Relaxed crystal structures

BaRh2Si9 (C2/c), relaxed in HSEsol:
{"group": "C2/c", "cell": {"a": 6.169, "b": 21.209, "c": 6.18, "beta": 90.27}, "sites": [["Ba", "4e", 0, 0.1872, 0.25], ["Rh", "4e", 0, 0.5688, 0.25], ["Rh", "4e", 0, 0.9322, 0.25], ["Si", "4e", 0, 0.7504, 0.25], ["Si", "8f", 0.0006, 0.3405, 0.5252], ["Si", "8f", 0.1272, 0.0448, 0.111], ["Si", "8f", 0.1287, 0.4558, 0.3892], ["Si", "8f", 0.2259, 0.1584, 0.7535]]}
